Relaxed structures from a DFT study of CH2 adsorbed on Al/Ni-terminated NiAl(110) precovered with 8.5 CH3 per nm²

They can include metastable forms and reference structures, such as a clean host or a free molecule. Learned potentials proposed many of the starting structures, and made any amorphous part.

A slab (Al32C9H26Ni32), relaxed in rev-vdW-DF2 with the first 32 atoms held:
99
Lattice="9.9787 0 0 -3.3262 9.408 0 0 0 22.5" pbc="T T F"
Ni 0 0 6
Al 2.495 0 6
Ni 4.989 0 6
Al 7.484 0 6
Al -0.832 2.352 6
Ni 1.663 2.352 6
Al 4.158 2.352 6
Ni 6.652 2.352 6
Ni -1.663 4.704 6
Al 0.832 4.704 6
Ni 3.326 4.704 6
Al 5.821 4.704 6
Al -2.495 7.056 6
Ni 0 7.056 6
Al 2.495 7.056 6
Ni 4.989 7.056 6
Al 0.832 1.176 8.037
Ni 3.326 1.176 8.037
Al 5.821 1.176 8.037
Ni 8.316 1.176 8.037
Ni 0 3.528 8.037
Al 2.495 3.528 8.037
Ni 4.989 3.528 8.037
Al 7.484 3.528 8.037
Al -0.832 5.88 8.037
Ni 1.663 5.88 8.037
Al 4.158 5.88 8.037
Ni 6.653 5.88 8.037
Ni -1.663 8.232 8.037
Al 0.832 8.232 8.037
Ni 3.326 8.232 8.037
Al 5.821 8.232 8.037
Al 4.156 2.353 9.931
Al 0.833 4.701 9.948
Al 9.146 2.322 10.026
Ni 6.661 2.381 10.02
Al 2.521 7.065 10.029
Ni 1.64 9.391 10.015
Ni 1.645 2.29 10.078
Ni -1.646 4.72 10.083
Ni 3.383 4.747 10.06
Al 5.829 4.727 10.064
Ni -0.014 7.041 10.071
Al 7.458 7.071 10.101
Al -0.853 9.397 10.064
Al 4.202 9.376 10.095
Ni 5.005 7.045 10.389
Ni -3.312 9.393 10.382
Ni 0.059 3.535 11.85
Al 5.856 1.149 11.936
Ni 3.404 1.286 11.89
Ni 4.915 3.42 11.888
Ni 1.649 5.773 11.865
Ni 8.326 1.285 12.013
Al 2.469 3.559 11.951
Ni 3.227 8.184 12.009
Al 7.444 3.538 12.138
Ni 6.66 5.787 12.068
Ni -1.58 8.251 12.064
Al 0.807 8.258 12.116
Al -0.916 5.951 12.221
Al 0.918 1.214 12.443
Al 4.141 5.785 12.447
Al 5.789 8.254 12.478
C 0.456 5.004 13.299
C 4.666 1.972 13.574
H 0.218 3.952 13.643
C 2 8.143 13.832
C 7.918 2.425 13.855
H 3.109 8.136 13.945
H 8.327 1.395 13.959
H 3.705 1.566 13.953
H 4.732 3.008 13.966
C 7.112 5.358 14.014
C -1.052 7.956 14.013
H 5.444 1.409 14.126
H 0.973 5.387 14.193
H 1.669 7.227 14.332
C 1.202 1.678 14.423
H 6.989 2.433 14.44
H 8.641 3.061 14.382
H 6.523 4.533 14.432
H -1.837 5.222 14.38
C 3.817 5.382 14.43
H -0.587 7.032 14.39
H -0.46 8.784 14.42
H 1.653 8.997 14.431
H 6.739 6.285 14.462
H -2.047 8.009 14.466
C 5.511 8.458 14.495
H 1.776 2.612 14.552
H 3.088 4.566 14.563
H 4.612 9.046 14.728
H 4.742 5.083 14.941
H 1.753 0.887 14.95
H 0.252 1.821 14.958
H 3.416 6.251 14.972
H 5.386 7.488 14.997
H 6.354 8.979 14.972

A slab (Al32C9H26Ni32), relaxed in rev-vdW-DF2 with the first 32 atoms held:
99
Lattice="9.9787 0 0 -3.3262 9.408 0 0 0 22.5" pbc="T T F"
Ni 0 0 6
Al 2.495 0 6
Ni 4.989 0 6
Al 7.484 0 6
Al -0.832 2.352 6
Ni 1.663 2.352 6
Al 4.158 2.352 6
Ni 6.652 2.352 6
Ni -1.663 4.704 6
Al 0.832 4.704 6
Ni 3.326 4.704 6
Al 5.821 4.704 6
Al -2.495 7.056 6
Ni 0 7.056 6
Al 2.495 7.056 6
Ni 4.989 7.056 6
Al 0.832 1.176 8.037
Ni 3.326 1.176 8.037
Al 5.821 1.176 8.037
Ni 8.316 1.176 8.037
Ni 0 3.528 8.037
Al 2.495 3.528 8.037
Ni 4.989 3.528 8.037
Al 7.484 3.528 8.037
Al -0.832 5.88 8.037
Ni 1.663 5.88 8.037
Al 4.158 5.88 8.037
Ni 6.653 5.88 8.037
Ni -1.663 8.232 8.037
Al 0.832 8.232 8.037
Ni 3.326 8.232 8.037
Al 5.821 8.232 8.037
Al -0.829 2.354 9.941
Al 5.823 4.7 9.942
Al 7.467 0.008 10.028
Al 4.152 2.346 10.036
Ni 1.656 2.387 10.031
Al 0.813 4.725 10.037
Ni 3.342 4.699 10.011
Ni 6.616 9.389 10.05
Ni 6.644 2.309 10.086
Ni -1.64 4.732 10.101
Ni 4.982 7.05 10.081
Al -2.492 7.055 10.052
Al 2.446 7.1 10.091
Al -0.811 9.4 10.116
Ni -0.031 7.073 10.347
Ni 4.971 0.047 10.363
Ni 5.014 3.602 11.849
Ni 8.361 1.296 11.887
Ni -0.086 3.433 11.897
Ni 6.533 5.815 11.895
Al 0.86 1.151 11.988
Al 7.431 3.562 11.99
Ni 1.548 5.826 11.975
Ni 3.385 8.37 11.965
Ni 3.29 1.383 12.052
Al 2.452 3.596 12.149
Al 4.075 5.931 12.062
Ni -1.838 8.194 12.056
Al 5.791 8.227 12.209
Al -0.899 5.842 12.412
Al 0.771 8.297 12.422
Al 5.824 1.262 12.466
C 2.832 5.31 13.475
C -0.314 1.995 13.571
C 6.206 4.46 13.571
H 8.694 1.598 13.925
H -0.245 3.035 13.946
H 5.221 4.082 13.902
H 6.269 5.509 13.939
H 3.365 8.135 13.878
C 4.478 8.158 13.853
C 2.82 2.051 13.955
C -2.483 8.284 14.003
H 3.158 4.472 14.114
H 0.441 1.448 14.163
H 6.941 3.906 14.181
H 2.3 5.987 14.164
H 2.031 2.75 14.286
H 2.532 1.081 14.388
C -0.802 5.382 14.411
H 4.779 7.23 14.366
H 7.202 7.321 14.439
H -1.491 8.53 14.401
H -3.173 9.027 14.421
C 6.133 1.459 14.487
H 3.737 2.374 14.455
C 0.873 8.212 14.452
H 4.748 9.017 14.48
H -1.284 4.433 14.682
H 0.254 5.303 14.709
H 7.129 1.842 14.753
H 1.85 7.88 14.832
H 0.136 7.511 14.853
H 0.677 9.199 14.892
H 6.024 0.494 14.993
H 5.418 2.147 14.959
H -1.277 6.152 15.037

A slab (Al32C9H26Ni32), relaxed in rev-vdW-DF2 with the first 32 atoms held:
99
Lattice="9.9787 0 0 -3.3262 9.408 0 0 0 22.5" pbc="T T F"
Ni 0 0 6
Al 2.495 0 6
Ni 4.989 0 6
Al 7.484 0 6
Al -0.832 2.352 6
Ni 1.663 2.352 6
Al 4.158 2.352 6
Ni 6.652 2.352 6
Ni -1.663 4.704 6
Al 0.832 4.704 6
Ni 3.326 4.704 6
Al 5.821 4.704 6
Al -2.495 7.056 6
Ni 0 7.056 6
Al 2.495 7.056 6
Ni 4.989 7.056 6
Al 0.832 1.176 8.037
Ni 3.326 1.176 8.037
Al 5.821 1.176 8.037
Ni 8.316 1.176 8.037
Ni 0 3.528 8.037
Al 2.495 3.528 8.037
Ni 4.989 3.528 8.037
Al 7.484 3.528 8.037
Al -0.832 5.88 8.037
Ni 1.663 5.88 8.037
Al 4.158 5.88 8.037
Ni 6.653 5.88 8.037
Ni -1.663 8.232 8.037
Al 0.832 8.232 8.037
Ni 3.326 8.232 8.037
Al 5.821 8.232 8.037
Al 4.147 2.358 9.945
Al 2.477 0.011 10.045
Al 9.139 2.311 10.013
Ni 6.638 2.359 10.016
Ni -1.657 4.696 10.022
Al 0.845 4.695 9.951
Ni 0.013 7.078 10.032
Al 2.542 7.059 10.033
Ni 1.63 9.381 10.029
Ni 1.653 2.327 10.136
Ni 3.354 4.72 10.126
Al 5.819 4.741 10.095
Al -2.505 7.085 10.068
Al 4.19 9.375 10.093
Ni 5.015 7.07 10.396
Ni -3.316 9.405 10.357
Ni -0.059 3.562 11.825
Ni 3.391 1.278 11.895
Ni 4.913 3.412 11.903
Ni 1.505 5.901 11.862
Al 5.833 1.125 11.961
Ni 8.296 1.277 12.001
Ni 6.769 5.886 12.046
Ni 3.197 8.185 12.044
Ni -1.558 8.281 11.992
Al 7.427 3.533 12.09
Al 2.454 3.576 12.094
Al -0.859 5.867 12.07
Al 0.832 8.225 12.234
Al 0.875 1.219 12.414
Al 4.187 5.816 12.393
Al 5.805 8.278 12.468
C 1.17 4.561 13.289
C 4.657 1.97 13.586
H 0.259 3.965 13.611
C 7.866 2.466 13.851
H 4.764 3.013 13.948
C 7.653 5.638 13.91
C -0.494 8.194 13.894
H 8.152 1.391 13.951
H 3.687 1.613 13.985
H -1.594 8.184 13.999
C 2.452 8.181 13.971
H 5.425 1.406 14.149
H 1.478 5.008 14.247
H -1.26 5.551 14.221
H 3.492 8.287 14.304
C 1.109 1.547 14.422
H 6.939 2.568 14.435
H 8.654 3.017 14.378
H 7.189 4.761 14.377
C 4.155 5.364 14.387
H 7.28 6.528 14.423
H 2.077 7.232 14.373
H -0.123 7.297 14.411
C 5.795 8.38 14.506
H 1.893 8.987 14.462
H -0.16 9.073 14.457
H 1.746 2.425 14.605
H 3.521 4.494 14.61
H 5.171 5.14 14.743
H 1.554 0.695 14.948
H 0.145 1.746 14.909
H 5.396 7.45 14.93
H 6.795 8.53 14.933
H 5.181 9.207 14.893
H 3.769 6.198 14.989

A slab (Al32C9H26Ni32), relaxed in rev-vdW-DF2 with the first 32 atoms held:
99
Lattice="9.9787 0 0 -3.3262 9.408 0 0 0 22.5" pbc="T T F"
Ni 0 0 6
Al 2.495 0 6
Ni 4.989 0 6
Al 7.484 0 6
Al -0.832 2.352 6
Ni 1.663 2.352 6
Al 4.158 2.352 6
Ni 6.652 2.352 6
Ni -1.663 4.704 6
Al 0.832 4.704 6
Ni 3.326 4.704 6
Al 5.821 4.704 6
Al -2.495 7.056 6
Ni 0 7.056 6
Al 2.495 7.056 6
Ni 4.989 7.056 6
Al 0.832 1.176 8.037
Ni 3.326 1.176 8.037
Al 5.821 1.176 8.037
Ni 8.316 1.176 8.037
Ni 0 3.528 8.037
Al 2.495 3.528 8.037
Ni 4.989 3.528 8.037
Al 7.484 3.528 8.037
Al -0.832 5.88 8.037
Ni 1.663 5.88 8.037
Al 4.158 5.88 8.037
Ni 6.653 5.88 8.037
Ni -1.663 8.232 8.037
Al 0.832 8.232 8.037
Ni 3.326 8.232 8.037
Al 5.821 8.232 8.037
Al 4.156 2.353 9.931
Al 0.833 4.7 9.948
Al 9.146 2.322 10.026
Ni 6.661 2.381 10.02
Al 2.521 7.065 10.029
Ni 1.64 9.391 10.015
Ni 1.645 2.29 10.077
Ni -1.645 4.72 10.083
Ni 3.382 4.746 10.059
Al 5.829 4.728 10.064
Ni -0.013 7.041 10.071
Al 7.458 7.072 10.101
Al -0.852 9.397 10.064
Al 4.202 9.376 10.095
Ni 5.006 7.046 10.388
Ni -3.312 9.394 10.383
Al 5.856 1.149 11.936
Ni 3.404 1.286 11.89
Ni 4.916 3.42 11.887
Ni 0.06 3.535 11.851
Al 2.469 3.558 11.95
Ni 1.649 5.773 11.864
Ni 8.326 1.286 12.013
Ni 3.228 8.184 12.01
Al 7.444 3.539 12.137
Ni 6.661 5.789 12.068
Ni -1.578 8.252 12.063
Al 0.809 8.258 12.116
Al -0.916 5.951 12.221
Al 0.918 1.213 12.444
Al 4.141 5.784 12.445
Al 5.79 8.254 12.478
C 0.456 5.005 13.3
C 4.667 1.973 13.574
H 0.221 3.954 13.648
C 2.005 8.146 13.833
C 7.917 2.431 13.855
H 3.113 8.136 13.948
H 8.328 1.401 13.958
H 3.705 1.569 13.954
H 4.735 3.01 13.963
C 7.11 5.367 14.016
C -1.045 7.959 14.012
H 5.445 1.411 14.126
H 0.977 5.391 14.191
H 1.669 7.231 14.333
C 1.195 1.671 14.426
H 6.989 2.438 14.441
H 8.64 3.067 14.381
H 6.521 4.542 14.433
H -1.838 5.229 14.381
C 3.811 5.373 14.426
H -0.581 7.034 14.389
H -0.452 8.786 14.419
H 1.658 9.001 14.43
H 6.74 6.294 14.465
H -2.04 8.013 14.464
C 5.505 8.452 14.495
H 1.762 2.608 14.561
H 3.098 4.542 14.554
H 4.621 9.063 14.727
H 4.738 5.093 14.944
H 1.75 0.88 14.95
H 0.243 1.804 14.959
H 3.387 6.232 14.965
H 5.349 7.481 14.986
H 6.359 8.944 14.983

A slab (Al32C8H24Ni32), relaxed in rev-vdW-DF2 with the first 32 atoms held:
96
Lattice="9.9787 0 0 -3.3262 9.408 0 0 0 22.5" pbc="T T F"
Ni 0 0 6
Al 2.495 0 6
Ni 4.989 0 6
Al 7.484 0 6
Al -0.832 2.352 6
Ni 1.663 2.352 6
Al 4.158 2.352 6
Ni 6.652 2.352 6
Ni -1.663 4.704 6
Al 0.832 4.704 6
Ni 3.326 4.704 6
Al 5.821 4.704 6
Al -2.495 7.056 6
Ni 0 7.056 6
Al 2.495 7.056 6
Ni 4.989 7.056 6
Al 0.832 1.176 8.037
Ni 3.326 1.176 8.037
Al 5.821 1.176 8.037
Ni 8.316 1.176 8.037
Ni 0 3.528 8.037
Al 2.495 3.528 8.037
Ni 4.989 3.528 8.037
Al 7.484 3.528 8.037
Al -0.832 5.88 8.037
Ni 1.663 5.88 8.037
Al 4.158 5.88 8.037
Ni 6.653 5.88 8.037
Ni -1.663 8.232 8.037
Al 0.832 8.232 8.037
Ni 3.326 8.232 8.037
Al 5.821 8.232 8.037
Al 4.158 2.354 9.943
Al 0.832 4.697 9.948
Al -0.82 2.324 10.032
Ni 6.677 2.405 10.042
Ni 8.298 4.685 10.048
Ni -0.001 7.06 10.014
Al 2.52 7.067 10.024
Ni 1.652 9.403 10.013
Ni 1.649 2.297 10.079
Ni 3.371 4.739 10.077
Al 5.814 4.721 10.053
Al 7.447 7.062 10.09
Al -0.861 9.396 10.09
Al 4.202 9.39 10.099
Ni 4.989 7.046 10.364
Ni -3.32 9.401 10.387
Ni 1.584 5.825 11.829
Al 5.872 1.168 11.946
Ni 3.42 1.284 11.901
Ni 4.914 3.433 11.893
Ni 0.016 3.627 11.859
Ni 8.335 1.331 12.025
Al 2.426 3.569 11.98
Ni 6.616 5.763 12.031
Ni 3.214 8.201 11.998
Al -0.828 5.911 12.075
Ni -1.628 8.16 12.058
Al 0.794 8.254 12.084
Al 7.493 3.577 12.268
Al 0.928 1.214 12.407
Al 4.094 5.804 12.406
Al 5.769 8.258 12.453
C 4.697 1.947 13.589
C 1.951 8.095 13.82
C 8.072 2.293 13.911
H 3.057 8.182 13.94
H 8.409 1.248 14.043
H 3.741 1.522 13.959
H 4.733 2.982 13.98
C 6.977 5.005 13.958
C -1.131 7.548 13.952
H 5.481 1.397 14.148
H 6.558 5.994 14.188
H -0.624 6.604 14.253
H 1.69 7.143 14.298
C 1.286 1.571 14.393
H 8.847 2.916 14.378
H 7.961 4.955 14.446
C 3.698 5.462 14.387
H -0.521 8.331 14.421
H 1.533 8.911 14.428
H 7.151 2.388 14.501
H 6.321 4.285 14.459
H 2.661 5.113 14.526
H -2.103 7.536 14.452
C 5.611 8.374 14.488
H 1.774 2.547 14.557
H 1.944 0.793 14.812
H 4.356 4.697 14.822
H 4.66 8.825 14.81
H 6.418 8.995 14.899
H 0.368 1.579 14.997
H 3.818 6.37 14.994
H 5.67 7.394 14.982
